Relaxed point defects in Ba2ZrO4 (I4/mmm)

Each is one defect in a periodic cell, named by the atoms that it adds and removes. Nearby atoms may have rearranged, and its site needn't be the most stable one. Unless it was free, the lattice is the bulk crystal's, which may come from another functional.

One interstitial Ni atom (Ba18NiO36Zr9, charge +2, atomic moments summing to 1.9 μB), loosely relaxed in r2SCAN:
64
Lattice="-6.2947 -6.2947 -6.7371 -6.2947 6.2947 -6.7371 6.2947 -6.2947 -6.7371" pbc="T T T"
O -6.308 -6.192 -18.121
O -4.233 -8.343 -15.61
O -4.18 -4.197 -15.562
Ba -2.097 -6.328 -15.467
Ba -2.098 -2.064 -15.464
Ba -6.287 -6.283 -15.436
Ba -6.294 -2.112 -15.438
O -2.098 -8.471 -13.544
Zr -4.219 -4.198 -13.543
O -2.098 -4.199 -13.474
O -8.392 -2.107 -13.475
O -10.485 -0.002 -13.471
Zr -8.393 -0.007 -13.465
O -6.301 -0.002 -13.47
O -4.187 -6.296 -13.437
O -0.008 -6.296 -13.437
O -6.27 -4.197 -13.388
O -4.187 -2.099 -13.439
O -0.009 -2.1 -13.437
Ba -2.098 -10.473 -11.529
Ni -2.097 -4.202 -11.503
Ba -10.477 -2.048 -11.493
Ba -6.307 -2.047 -11.492
O 0 -8.49 -11.382
Ba -2.099 -6.906 -11.385
O -8.393 -4.189 -11.36
Ba -2.098 -1.506 -11.385
O -8.395 -0.071 -11.359
O -4.184 0.102 -11.383
O -3.891 -4.199 -11.329
O -0.303 -4.202 -11.328
O 2.056 -6.35 -8.874
O -6.253 -2.049 -8.872
O -2.096 -6.322 -8.84
Ba 4.196 -4.201 -8.759
O -2.098 -2.07 -8.837
O -6.308 2.098 -8.825
O -2.097 2.092 -8.832
Ba -4.157 -4.197 -8.687
Ba -0.04 -4.197 -8.687
Ba -4.205 0.01 -8.699
Ba -4.196 4.184 -8.7
Zr -6.266 -6.277 -6.801
Zr 2.07 -6.277 -6.8
O 4.196 -6.217 -6.8
O -6.25 -4.198 -6.83
O 2.054 -4.198 -6.829
Zr -6.267 -2.119 -6.799
Zr 2.072 -2.119 -6.799
Zr -6.271 2.097 -6.806
O -2.098 -4.197 -6.735
O -4.19 -2.099 -6.731
Zr -2.098 -2.093 -6.726
O -0.006 -2.099 -6.732
O -2.098 0.007 -6.739
O -4.221 2.098 -6.652
Zr -2.098 2.097 -6.713
Ba -4.212 -4.201 -4.756
Ba 0.017 -4.201 -4.755
Ba -4.174 -0.048 -4.756
Ba -0.02 -0.048 -4.756
O 2.097 -2.194 -4.644
O -2.097 -2.03 -4.621
O 0.041 -0.057 -2.137

One interstitial Ni atom (Ba18NiO36Zr9, charge +4, atomic moments summing to 3.6 μB), loosely relaxed in r2SCAN:
64
Lattice="-6.2947 -6.2947 -6.7371 -6.2947 6.2947 -6.7371 6.2947 -6.2947 -6.7371" pbc="T T T"
O -6.265 -6.269 -18.108
O -4.163 -8.369 -15.584
Ba -2.102 -6.354 -15.482
Ba -6.237 -6.264 -15.454
O -4.297 -4.196 -15.528
Ba -2.093 -2.041 -15.482
Ba -6.242 -2.13 -15.45
O -2.098 -4.198 -13.636
O -8.394 -2.059 -13.624
O -2.098 -8.426 -13.513
Zr -4.154 -4.198 -13.513
Zr -0.042 -4.196 -13.514
Zr -12.585 -0.003 -13.472
Zr -4.201 -0.003 -13.473
O -0.026 -10.492 -13.438
O -4.187 -6.284 -13.414
O -0.01 -6.283 -13.415
O -4.186 -2.111 -13.416
O -0.009 -2.111 -13.412
O -6.255 -4.198 -13.302
Ba -2.099 -6.635 -11.593
Ba -2.097 -1.758 -11.594
Ba -10.449 -2.045 -11.498
Ba -6.336 -2.05 -11.501
O 0.029 -8.419 -11.369
O -8.392 -0.095 -11.422
O -4.227 0.026 -11.371
O -3.586 -4.195 -11.219
O -0.613 -4.196 -11.219
Ni -2.099 -4.197 -10.107
O -2.097 -5.685 -9.004
O -2.099 -2.71 -9.003
O 2.13 -6.325 -8.847
O -6.326 -2.074 -8.846
O -6.193 2.097 -8.792
O -2.098 2.095 -8.826
Ba 4.195 -4.197 -8.734
Ba -4.249 0.029 -8.713
Ba -4.255 4.167 -8.716
Ba -4.542 -4.198 -8.63
Ba 0.347 -4.197 -8.631
O -2.097 -0.041 -6.886
O -4.184 -6.287 -6.826
O -0.013 -6.287 -6.823
O 4.197 -6.263 -6.777
O -4.183 -2.109 -6.821
O -0.013 -2.108 -6.827
Zr -2.099 -6.247 -6.7
O 2.125 -4.198 -6.702
Zr -6.29 -2.096 -6.734
Zr -2.097 -2.147 -6.701
Zr 2.094 -2.097 -6.736
Zr -2.098 2.098 -6.743
O -2.098 -4.197 -6.56
O -4.236 2.099 -6.568
Ba -0.04 -0.056 -4.761
Ba -4.154 -0.049 -4.765
Ba -4.244 -4.203 -4.729
Ba 0.049 -4.193 -4.73
Ba 4.197 -4.199 -4.741
O -2.098 -2.005 -4.685
O 2.069 -2.125 -4.634
O -2.099 2.097 -4.647
O -0.03 -0.028 -2.109

One interstitial Ni atom (Ba18NiO36Zr9), relaxed in r2SCAN:
64
Lattice="-6.2947 -6.2947 -6.7371 -6.2947 6.2947 -6.7371 6.2947 -6.2947 -6.7371" pbc="T T T"
O -6.289 -6.216 -18.115
O -4.348 -4.2 -15.6
Ba -2.096 -6.339 -15.463
Ba -2.1 -2.056 -15.464
Ba -6.282 -6.238 -15.423
Ba -6.282 -2.158 -15.422
O -2.098 -4.2 -13.787
O -2.097 -8.471 -13.522
O -4.179 -6.311 -13.467
O -0.016 -6.31 -13.466
Zr -4.148 -4.198 -13.485
Zr -0.048 -4.198 -13.485
O -4.177 -2.086 -13.471
O -0.019 -2.084 -13.472
O -10.487 -0.013 -13.456
O -6.299 -0.012 -13.455
O -6.279 -4.199 -13.385
O -8.393 -2.112 -13.398
Zr -8.393 -0.015 -13.447
Ni -2.1 -4.197 -11.613
Ba -6.271 -2.082 -11.496
O 0.008 -8.47 -11.378
Ba -2.098 -6.762 -11.351
O -4.04 -4.192 -11.37
O -0.16 -4.19 -11.37
O -4.203 0.077 -11.38
O -8.392 -4.191 -11.32
Ba -2.097 -1.632 -11.349
O -8.395 -0.004 -11.337
O -6.262 -6.317 -8.873
O 2.067 -6.316 -8.876
O -6.266 -2.08 -8.874
O 2.075 -2.076 -8.873
O -6.142 2.1 -8.863
O -2.094 -6.427 -8.783
Ba -4.083 -4.199 -8.772
Ba -0.11 -4.198 -8.775
O -2.095 -1.967 -8.781
O -2.095 2.095 -8.815
Ba 4.195 -4.202 -8.738
Ba -4.209 0.057 -8.686
Ba -4.206 4.136 -8.687
Zr -6.268 -6.276 -6.79
Zr 2.072 -6.277 -6.792
O 4.197 -6.22 -6.785
O -6.257 -4.197 -6.801
O -2.097 -4.197 -6.774
O 2.061 -4.199 -6.801
Zr -6.267 -2.119 -6.791
Zr 2.072 -2.121 -6.79
O -4.192 -2.09 -6.719
Zr -2.097 -2.086 -6.709
O -0.003 -2.09 -6.718
O -2.097 0.013 -6.659
Zr -2.098 2.097 -6.675
O -4.211 2.098 -6.649
Ba -4.211 -4.199 -4.753
Ba 0.016 -4.198 -4.752
Ba 4.194 -4.195 -4.787
Ba -4.215 -0.018 -4.756
Ba 0.02 -0.019 -4.754
Ba -4.223 4.21 -4.756
O 2.091 -2.174 -4.64
O -2.099 -2.091 -4.599

One interstitial Ni atom (Ba18NiO36Zr9, charge +1, atomic moments summing to 0.9 μB), loosely relaxed in r2SCAN:
64
Lattice="-6.2947 -6.2947 -6.7371 -6.2947 6.2947 -6.7371 6.2947 -6.2947 -6.7371" pbc="T T T"
O -6.295 -6.208 -18.115
O -4.227 -8.359 -15.609
O -4.26 -4.2 -15.575
Ba -2.097 -6.313 -15.455
Ba -2.099 -2.082 -15.455
Ba -6.282 -6.258 -15.429
Ba -6.283 -2.137 -15.43
O -2.098 -4.198 -13.622
O -2.098 -8.466 -13.526
O -4.186 -6.305 -13.455
O -0.009 -6.305 -13.454
Zr -4.202 -4.198 -13.498
O -8.392 -2.107 -13.45
O -4.186 -2.09 -13.456
O -0.01 -2.09 -13.455
O -10.486 -0.008 -13.461
Zr -8.393 -0.008 -13.454
O -6.299 -0.008 -13.46
O -6.279 -4.198 -13.397
Ni -2.098 -4.197 -11.656
Ba -2.098 -10.489 -11.524
Ba -10.491 -2.064 -11.49
Ba -6.293 -2.064 -11.489
O 0.002 -8.479 -11.377
Ba -2.099 -6.817 -11.364
O -3.989 -4.195 -11.354
O -0.208 -4.197 -11.354
Ba -2.097 -1.578 -11.363
O -4.196 0.086 -11.378
O -8.394 -4.193 -11.344
O -8.395 -0.041 -11.345
O 2.063 -6.332 -8.873
O -6.259 -2.066 -8.871
O -2.096 -6.334 -8.814
O -2.099 -2.061 -8.813
O -6.229 2.097 -8.839
O -2.097 2.096 -8.827
Ba -4.139 -4.198 -8.729
Ba -0.058 -4.197 -8.729
Ba 4.197 -4.199 -8.742
Ba -4.21 0.037 -8.693
Ba -4.207 4.157 -8.692
Zr -6.27 -6.278 -6.793
Zr 2.073 -6.278 -6.793
O 4.197 -6.224 -6.789
O -6.248 -4.198 -6.814
O 2.052 -4.198 -6.814
Zr -6.269 -2.118 -6.792
Zr 2.074 -2.118 -6.792
Zr -6.288 2.097 -6.761
O -2.098 -4.197 -6.739
O -4.191 -2.093 -6.723
Zr -2.098 -2.092 -6.717
O -0.004 -2.093 -6.724
O -2.098 0.008 -6.713
O -4.211 2.097 -6.661
Zr -2.098 2.098 -6.699
Ba -4.207 -4.198 -4.75
Ba 0.013 -4.199 -4.75
Ba -4.194 -0.036 -4.753
Ba 0 -0.035 -4.753
O 2.094 -2.183 -4.639
O -2.096 -2.057 -4.608
O 0.035 -0.04 -2.135

One interstitial Ni atom (Ba18NiO36Zr9, charge +3, atomic moments summing to 0.9 μB), loosely relaxed in r2SCAN:
64
Lattice="-6.2947 -6.2947 -6.7371 -6.2947 6.2947 -6.7371 6.2947 -6.2947 -6.7371" pbc="T T T"
O -6.298 -6.2 -18.125
O -4.232 -8.328 -15.611
Ba -2.098 -6.353 -15.475
O -4.054 -4.197 -15.542
Ba -6.285 -2.092 -15.45
Ba -2.097 -2.04 -15.474
Ba -6.28 -6.304 -15.45
Zr -4.244 -4.198 -13.557
O -2.098 -8.474 -13.545
O -8.393 -2.098 -13.53
Zr -8.393 -0.001 -13.469
O -4.183 -6.285 -13.423
O -0.013 -6.286 -13.422
O -6.263 -4.197 -13.402
O -4.183 -2.109 -13.423
O -0.013 -2.11 -13.423
O -2.098 -4.198 -13.233
Ba -2.098 -10.48 -11.527
Ba -10.454 -2.034 -11.495
Ba -6.331 -2.033 -11.494
O 0.006 -8.485 -11.385
Ba -2.099 -6.909 -11.406
O -8.393 -4.189 -11.39
Ni -2.099 -4.2 -11.415
Ba -2.098 -1.497 -11.406
O -8.393 -0.084 -11.374
O -4.194 0.094 -11.386
O -3.848 -4.198 -11.317
O -0.349 -4.2 -11.317
O 2.058 -6.365 -8.875
O -2.098 -6.229 -8.873
O -2.098 -2.161 -8.872
O -6.254 -2.034 -8.873
Ba 4.197 -4.2 -8.77
O -6.435 2.095 -8.805
O -2.096 2.092 -8.846
Ba -4.178 -4.196 -8.653
Ba -0.018 -4.197 -8.652
Ba -4.21 -0.01 -8.712
Ba -4.205 4.203 -8.714
Zr -6.268 -6.274 -6.801
Zr 2.072 -6.274 -6.799
O 4.197 -6.215 -6.804
O -6.251 -4.198 -6.83
O 2.055 -4.198 -6.83
Zr -6.269 -2.122 -6.798
Zr 2.073 -2.121 -6.799
O -2.097 -0.001 -6.791
Zr -6.247 2.097 -6.82
O -4.188 -6.3 -6.748
O -0.009 -6.3 -6.747
O -2.098 -4.197 -6.704
O -4.188 -2.095 -6.745
Zr -2.098 -2.099 -6.73
O -0.008 -2.095 -6.746
O -4.228 2.098 -6.666
Zr -2.098 2.097 -6.741
Ba -4.211 -4.2 -4.752
Ba 0.016 -4.2 -4.752
Ba -4.154 -0.063 -4.758
Ba -0.039 -0.063 -4.759
O 2.092 -2.188 -4.648
O -2.097 -2.017 -4.635
O 0.041 -0.072 -2.139
